Relaxed structures: Y2Co4Si3P

A uniaxial stress strained Y2Co4Si3P along [110]. Positive strain is tensile. The atoms and the rest of the lattice relaxed, so that the only stress is the imposed one.

Y2Co4Si3P (P4mm), spin-polarized, relaxed in PBEsol (VASP):
{"group": "P4mm", "cell": {"a": 3.819, "c": 9.573}, "sites": [["Co", "2c", 0, 0.5, 0.2424], ["Co", "2c", 0, 0.5, 0.7508], ["P", "1b", 0.5, 0.5, 0.1247], ["Si", "1a", 0, 0, 0.3686], ["Si", "1a", 0, 0, 0.627], ["Si", "1b", 0.5, 0.5, 0.8727], ["Y", "1a", 0, 0, 0.0011], ["Y", "1b", 0.5, 0.5, 0.4972]]}

Y2Co4Si3P (P4mm), -2% uniaxial strain along [110], spin-polarized, relaxed in r2SCAN (VASP):
{"group": "Cmm2", "cell": {"a": 5.36, "b": 5.475, "c": 9.62}, "sites": [["Co", "4c", 0.25, 0.25, 0.2491], ["Co", "4c", 0.25, 0.25, 0.7575], ["P", "2b", 0, 0.5, 0.8723], ["Si", "2a", 0, 0, 0.3726], ["Si", "2a", 0, 0, 0.6333], ["Si", "2b", 0, 0.5, 0.1287], ["Y", "2a", 0, 0, 0.998], ["Y", "2b", 0, 0.5, 0.5038]]}

Y2Co4Si3P (P4mm), -2% uniaxial strain along [110], spin-polarized, relaxed in PBEsol (VASP):
{"group": "Cmm2", "cell": {"a": 5.293, "b": 5.414, "c": 9.647}, "sites": [["Co", "4c", 0.25, 0.25, 0.2492], ["Co", "4c", 0.25, 0.25, 0.7575], ["P", "2b", 0, 0.5, 0.8764], ["Si", "2a", 0, 0, 0.3733], ["Si", "2a", 0, 0, 0.6306], ["Si", "2b", 0, 0.5, 0.127], ["Y", "2a", 0, 0, 0.9989], ["Y", "2b", 0, 0.5, 0.5025]]}

Y2Co4Si3P (P4mm), -1% uniaxial strain along [110], spin-polarized, relaxed in r2SCAN (VASP):
{"group": "Cmm2", "cell": {"a": 5.415, "b": 5.472, "c": 9.579}, "sites": [["Co", "4c", 0.25, 0.25, 0.2491], ["Co", "4c", 0.25, 0.25, 0.7576], ["P", "2b", 0, 0.5, 0.8718], ["Si", "2a", 0, 0, 0.3725], ["Si", "2a", 0, 0, 0.6337], ["Si", "2b", 0, 0.5, 0.1288], ["Y", "2a", 0, 0, 0.9981], ["Y", "2b", 0, 0.5, 0.504]]}

Y2Co4Si3P (P4mm), -1% uniaxial strain along [110], spin-polarized, relaxed in PBEsol (VASP):
{"group": "Cmm2", "cell": {"a": 5.347, "b": 5.407, "c": 9.611}, "sites": [["Co", "4c", 0.25, 0.25, 0.2492], ["Co", "4c", 0.25, 0.25, 0.7575], ["P", "2b", 0, 0.5, 0.876], ["Si", "2a", 0, 0, 0.3732], ["Si", "2a", 0, 0, 0.6309], ["Si", "2b", 0, 0.5, 0.1271], ["Y", "2a", 0, 0, 0.9989], ["Y", "2b", 0, 0.5, 0.5026]]}

Y2Co4Si3P (P4mm), +1% uniaxial strain along [110], spin-polarized, relaxed in r2SCAN (VASP):
{"group": "Cmm2", "cell": {"a": 5.466, "b": 5.524, "c": 9.496}, "sites": [["Co", "4c", 0.25, 0.25, 0.2424], ["Co", "4c", 0.25, 0.25, 0.751], ["P", "2b", 0, 0.5, 0.129], ["Si", "2a", 0, 0, 0.3659], ["Si", "2a", 0, 0, 0.6283], ["Si", "2b", 0, 0.5, 0.8704], ["Y", "2a", 0, 0, 0.0014], ["Y", "2b", 0, 0.5, 0.4962]]}

Y2Co4Si3P (P4mm), +1% uniaxial strain along [110], spin-polarized, relaxed in PBEsol (VASP):
{"group": "Cmm2", "cell": {"a": 5.396, "b": 5.455, "c": 9.535}, "sites": [["Co", "4c", 0.25, 0.25, 0.2424], ["Co", "4c", 0.25, 0.25, 0.7509], ["P", "2b", 0, 0.5, 0.1255], ["Si", "2a", 0, 0, 0.3682], ["Si", "2a", 0, 0, 0.6272], ["Si", "2b", 0, 0.5, 0.8725], ["Y", "2a", 0, 0, 0.001], ["Y", "2b", 0, 0.5, 0.4971]]}

Y2Co4Si3P (P4mm), +2% uniaxial strain along [110], spin-polarized, relaxed in r2SCAN (VASP):
{"group": "Cmm2", "cell": {"a": 5.465, "b": 5.579, "c": 9.443}, "sites": [["Co", "4c", 0.25, 0.25, 0.2424], ["Co", "4c", 0.25, 0.25, 0.7509], ["P", "2b", 0, 0.5, 0.1292], ["Si", "2a", 0, 0, 0.3659], ["Si", "2a", 0, 0, 0.6297], ["Si", "2b", 0, 0.5, 0.869], ["Y", "2a", 0, 0, 0.0005], ["Y", "2b", 0, 0.5, 0.4969]]}

Y2Co4Si3P (P4mm), +2% uniaxial strain along [110], spin-polarized, relaxed in PBEsol (VASP):
{"group": "Cmm2", "cell": {"a": 5.389, "b": 5.509, "c": 9.499}, "sites": [["Co", "4c", 0.25, 0.25, 0.2423], ["Co", "4c", 0.25, 0.25, 0.7509], ["P", "2b", 0, 0.5, 0.126], ["Si", "2a", 0, 0, 0.3679], ["Si", "2a", 0, 0, 0.6275], ["Si", "2b", 0, 0.5, 0.8721], ["Y", "2a", 0, 0, 0.001], ["Y", "2b", 0, 0.5, 0.497]]}

Y2Co4Si3P (P4mm), +2% uniaxial strain along [110], other dimensions held, spin-polarized, relaxed in r2SCAN (VASP):
{"group": "Cmm2", "cell": {"a": 5.469, "b": 5.579, "c": 9.536}, "sites": [["Co", "4c", 0.25, 0.25, 0.2424], ["Co", "4c", 0.25, 0.25, 0.7509], ["P", "2b", 0, 0.5, 0.1295], ["Si", "2a", 0, 0, 0.3655], ["Si", "2a", 0, 0, 0.6298], ["Si", "2b", 0, 0.5, 0.8687], ["Y", "2a", 0, 0, 0.0008], ["Y", "2b", 0, 0.5, 0.4968]]}

Y2Co4Si3P (P4mm), +2% uniaxial strain along [110], other dimensions held, spin-polarized, relaxed in PBEsol (VASP):
{"group": "Cmm2", "cell": {"a": 5.401, "b": 5.509, "c": 9.572}, "sites": [["Co", "4c", 0.25, 0.25, 0.2423], ["Co", "4c", 0.25, 0.25, 0.7509], ["P", "2b", 0, 0.5, 0.1262], ["Si", "2a", 0, 0, 0.3676], ["Si", "2a", 0, 0, 0.6277], ["Si", "2b", 0, 0.5, 0.8718], ["Y", "2a", 0, 0, 0.0011], ["Y", "2b", 0, 0.5, 0.497]]}
